Relaxed surfaces of VRu3 (P21/m)

Miller indices refer to the conventional cell with roughly a = 4.6 Å, b = 2.7 Å, c = 8.6 Å, beta = 90.0°. A slab's termination, or an adsorbate's site, needn't be the most stable one. Unless it was free, the lattice is the bulk crystal's, which may come from another functional.

A (001) slab (12 Ru and 4 V atoms), relaxed in r2SCAN:
16
Lattice="2.7184 0 0 0 4.619 0 0 0 29.6584" pbc="T T F"
Ru 0.68 0.239 7.381
Ru 2.039 2.546 7.413
V 2.039 4.068 9.308
Ru 0.68 1.753 9.444
Ru 2.039 2.883 11.597
V 0.68 0.558 11.698
Ru 0.68 2.095 13.683
Ru 2.039 4.385 13.769
Ru 0.68 0.54 15.89
Ru 2.039 2.831 15.975
V 2.039 4.367 17.961
Ru 0.68 2.043 18.062
Ru 2.039 3.172 20.215
V 0.68 0.857 20.351
Ru 0.68 2.379 22.246
Ru 2.039 0.067 22.278
